Relaxed structures: Pm-3m SrTl(111) on P63/mmc Ru(0001)

3 cells of SrTl(111) on 13 of Ru(0001), with [11-2] along [7-5-20]; the film is strained by −1.5% and −1.5% in the plane and +0.9% along its normal. The learned potential PET-MAD placed the film on the substrate, for up to three pairs of terminations. DFT then relaxed up to 6 Å on each side of the interface, with the rest of the substrate held and the rest of the film rigid, and the same atoms of each slab alone.

The interface (78 Ru, 15 Sr and 15 Tl atoms), relaxed in r2SCAN+rVV10:
108
Lattice="-2.6992 9.3502 0 -6.7479 -7.0126 0 0 0 38.4" pbc="T T F"
Ru -6.747 -5.455 7.583
Ru -5.397 -3.118 7.583
Ru -6.747 -0.78 7.583
Ru -4.048 -0.78 7.583
Ru -1.349 -0.78 7.583
Ru -8.097 1.557 7.583
Ru -5.397 1.557 7.583
Ru -2.698 1.557 7.583
Ru -6.747 3.895 7.583
Ru -4.048 3.895 7.583
Ru -1.349 3.895 7.583
Ru -5.397 6.232 7.583
Ru -2.698 6.232 7.583
Ru -6.748 -3.896 9.635
Ru -4.049 -3.896 9.635
Ru -8.097 -1.558 9.635
Ru -5.398 -1.558 9.635
Ru -2.699 -1.558 9.635
Ru -6.748 0.78 9.635
Ru -4.049 0.78 9.635
Ru -1.349 0.78 9.635
Ru -8.097 3.117 9.635
Ru -5.398 3.117 9.635
Ru -2.699 3.117 9.635
Ru -4.049 5.455 9.635
Ru -2.699 7.792 9.635
Ru -6.749 -5.455 11.787
Ru -5.399 -3.118 11.787
Ru -6.749 -0.78 11.787
Ru -4.049 -0.78 11.787
Ru -1.35 -0.78 11.787
Ru -8.098 1.557 11.787
Ru -5.399 1.557 11.787
Ru -2.7 1.557 11.787
Ru -6.749 3.895 11.787
Ru -4.049 3.895 11.787
Ru -1.35 3.895 11.787
Ru -5.399 6.232 11.787
Ru -2.7 6.232 11.787
Ru -6.748 -3.882 13.943
Ru -4.053 -3.886 13.944
Ru -8.097 -1.556 13.94
Ru -5.397 -1.551 13.942
Ru -2.706 -1.547 13.938
Ru -6.741 0.789 13.933
Ru -4.049 0.785 13.945
Ru -1.355 0.794 13.936
Ru -8.096 3.131 13.938
Ru -5.405 3.125 13.948
Ru -2.697 3.129 13.944
Ru -4.054 5.458 13.935
Ru -2.701 7.802 13.929
Ru -6.752 -5.449 16.046
Ru -1.346 -0.783 16.036
Ru -8.099 1.555 16.034
Ru -5.406 6.227 16.049
Ru -2.704 6.237 16.031
Ru -5.4 -3.116 16.068
Ru -6.746 -0.785 16.051
Ru -4.053 -0.78 16.073
Ru -5.391 1.559 16.063
Ru -2.709 1.563 16.064
Ru -6.751 3.899 16.07
Ru -4.052 3.886 16.061
Ru -1.346 3.892 16.073
Ru -6.74 -3.905 18.142
Ru -4.038 -3.888 18.142
Ru -5.411 -1.554 18.146
Ru -2.65 -1.568 18.12
Ru -8.106 -1.504 18.114
Ru -6.766 0.791 18.062
Ru -1.337 0.759 18.06
Ru -8.142 3.089 18.114
Ru -4.031 5.465 18.06
Ru -2.702 7.792 18.122
Ru -4.062 0.792 18.171
Ru -5.377 3.126 18.168
Ru -2.703 3.105 18.168
Tl -7.935 -2.839 20.494
Tl -3.878 -1.051 20.5
Tl -7.055 3.877 20.496
Tl -4.045 2.337 20.676
Sr -6.887 0.316 20.997
Sr -0.872 0.874 20.995
Sr -4.382 5.816 20.992
Tl -5.405 -3.111 22.566
Tl -2.711 7.77 23.067
Sr -3.334 -0.644 23.791
Sr -6.995 3.2 23.776
Sr -1.831 4.431 23.786
Tl -6.474 -0.032 24.799
Tl -0.782 1.415 24.816
Tl -4.893 5.607 24.794
Sr -5.411 -3.128 26.2
Sr -4.061 2.326 26.2
Sr -2.712 7.78 26.2
Tl -3.16 -0.787 27.418
Tl -7.208 3.109 27.418
Tl -1.81 4.667 27.418
Sr -6.312 -0.01 28.546
Sr -0.914 1.548 28.546
Sr -4.962 5.444 28.546
Tl -5.408 -3.12 29.74
Tl -4.059 2.334 29.74
Tl -2.709 7.789 29.74
Sr -3.164 -0.785 30.896
Sr -7.212 3.111 30.896
Sr -1.814 4.669 30.896

The strained slab of Pm-3m SrTl(111) alone (15 Sr and 15 Tl atoms), relaxed in r2SCAN+rVV10:
30
Lattice="-2.6992 9.3502 0 -6.7479 -7.0126 0 0 0 24" pbc="T T F"
Tl -3.159 -0.771 6.885
Tl -7.216 3.1 6.886
Tl -1.834 4.68 6.883
Sr -6.311 -0.016 7.617
Sr -0.91 1.569 7.609
Sr -4.981 5.454 7.614
Tl -4.068 2.335 8.618
Tl -2.72 7.791 8.61
Tl -5.42 -3.12 8.662
Sr -3.162 -0.778 10.218
Sr -7.215 3.105 10.219
Sr -1.826 4.674 10.218
Tl -6.298 -0.013 11.316
Tl -0.899 1.554 11.315
Tl -4.955 5.446 11.316
Sr -5.409 -3.125 12.459
Sr -4.059 2.329 12.459
Sr -2.709 7.784 12.459
Tl -3.157 -0.784 13.677
Tl -7.206 3.112 13.677
Tl -1.808 4.67 13.677
Sr -6.309 -0.007 14.805
Sr -0.911 1.552 14.805
Sr -4.96 5.447 14.805
Tl -5.406 -3.117 15.999
Tl -4.056 2.338 15.999
Tl -2.707 7.792 15.999
Sr -3.161 -0.782 17.155
Sr -7.21 3.114 17.155
Sr -1.812 4.672 17.155

The interface (78 Ru, 15 Sr and 15 Tl atoms), relaxed in r2SCAN+rVV10:
108
Lattice="-2.6992 9.3502 0 -6.7479 -7.0126 0 0 0 38.4" pbc="T T F"
Ru -6.747 -5.455 7.662
Ru -5.397 -3.118 7.662
Ru -6.747 -0.78 7.662
Ru -4.048 -0.78 7.662
Ru -1.349 -0.78 7.662
Ru -8.097 1.557 7.662
Ru -5.397 1.557 7.662
Ru -2.698 1.557 7.662
Ru -6.747 3.895 7.662
Ru -4.048 3.895 7.662
Ru -1.349 3.895 7.662
Ru -5.397 6.232 7.662
Ru -2.698 6.232 7.662
Ru -6.748 -3.896 9.714
Ru -4.049 -3.896 9.714
Ru -8.097 -1.558 9.714
Ru -5.398 -1.558 9.714
Ru -2.699 -1.558 9.714
Ru -6.748 0.78 9.714
Ru -4.049 0.78 9.714
Ru -1.349 0.78 9.714
Ru -8.097 3.117 9.714
Ru -5.398 3.117 9.714
Ru -2.699 3.117 9.714
Ru -4.049 5.455 9.714
Ru -2.699 7.792 9.714
Ru -6.749 -5.455 11.866
Ru -5.399 -3.118 11.866
Ru -6.749 -0.78 11.866
Ru -4.049 -0.78 11.866
Ru -1.35 -0.78 11.866
Ru -8.098 1.557 11.866
Ru -5.399 1.557 11.866
Ru -2.7 1.557 11.866
Ru -6.749 3.895 11.866
Ru -4.049 3.895 11.866
Ru -1.35 3.895 11.866
Ru -5.399 6.232 11.866
Ru -2.7 6.232 11.866
Ru -6.741 -3.894 14.025
Ru -4.057 -3.885 14.018
Ru -8.093 -1.551 14.017
Ru -5.402 -1.56 14.017
Ru -2.701 -1.548 14.016
Ru -6.758 0.792 14.016
Ru -4.04 0.79 14.014
Ru -1.348 0.794 14.025
Ru -8.108 3.123 14.025
Ru -5.401 3.122 14.021
Ru -2.698 3.116 14.02
Ru -4.05 5.463 14.002
Ru -2.695 7.807 14.02
Ru -6.734 -0.766 16.119
Ru -4.068 -0.772 16.12
Ru -1.339 -0.763 16.138
Ru -5.396 1.532 16.118
Ru -6.775 3.895 16.14
Ru -4.036 3.916 16.111
Ru -1.338 3.871 16.137
Ru -5.39 6.209 16.115
Ru -2.722 6.232 16.112
Ru -6.75 -5.457 16.167
Ru -5.403 -3.113 16.171
Ru -2.703 1.547 16.171
Ru -8.09 1.56 16.169
Ru -2.72 -1.579 18.097
Ru -8.099 -1.53 18.097
Ru -5.364 3.102 18.098
Ru -4.012 -3.905 18.199
Ru -6.717 0.775 18.246
Ru -4.065 0.759 18.25
Ru -2.712 3.148 18.196
Ru -4.048 5.453 18.235
Ru -2.727 7.766 18.198
Ru -6.717 -3.897 18.26
Ru -5.415 -1.532 18.253
Ru -1.353 0.799 18.256
Ru -8.113 3.1 18.257
Tl -5.037 -3.03 20.631
Tl -8.22 1.206 20.622
Tl -2.964 1.839 20.625
Sr -2.124 -1.327 20.794
Sr -5.905 3.52 20.787
Sr -1.45 4.833 20.791
Sr -5.413 0.005 22.341
Sr -6.763 -5.447 22.404
Sr -4.069 5.456 23.083
Tl -7.657 -2.339 24.088
Tl -2.256 -0.773 24.089
Tl -6.31 3.117 24.085
Sr -4.559 -3.093 24.965
Sr -8.517 0.816 24.966
Sr -3.146 2.292 24.968
Tl -6.746 -5.449 26.245
Tl -5.396 0.006 26.245
Tl -4.047 5.46 26.245
Sr -7.642 -2.331 27.427
Sr -2.244 -0.773 27.427
Sr -6.293 3.123 27.427
Tl -4.493 -3.118 28.982
Tl -8.542 0.778 28.982
Tl -3.143 2.336 28.982
Sr -6.743 -5.455 29.957
Sr -5.394 -0.001 29.957
Sr -4.044 5.454 29.957
Tl -7.649 -2.341 30.757
Tl -2.251 -0.782 30.757
Tl -6.3 3.114 30.757

The strained slab of Pm-3m SrTl(111) alone (15 Sr and 15 Tl atoms), relaxed in r2SCAN+rVV10:
30
Lattice="-2.6992 9.3502 0 -6.7479 -7.0126 0 0 0 24" pbc="T T F"
Sr -7.676 -2.328 6.838
Sr -2.278 -0.769 6.838
Sr -6.326 3.127 6.838
Tl -4.522 -3.104 7.996
Tl -8.571 0.792 7.996
Tl -3.173 2.35 7.996
Sr -6.773 -5.447 9.182
Sr -5.423 0.007 9.182
Sr -4.074 5.461 9.182
Tl -7.67 -2.33 10.326
Tl -2.272 -0.771 10.326
Tl -6.32 3.124 10.326
Sr -4.524 -3.111 11.57
Sr -8.573 0.785 11.57
Sr -3.175 2.343 11.57
Tl -6.774 -5.448 12.65
Tl -5.425 0.006 12.65
Tl -4.075 5.461 12.65
Sr -7.671 -2.331 13.832
Sr -2.273 -0.772 13.832
Sr -6.322 3.124 13.832
Tl -4.522 -3.117 15.387
Tl -8.57 0.779 15.387
Tl -3.172 2.337 15.387
Sr -6.772 -5.454 16.362
Sr -5.423 0 16.362
Sr -4.073 5.454 16.362
Tl -7.678 -2.34 17.162
Tl -2.28 -0.781 17.162
Tl -6.328 3.114 17.162
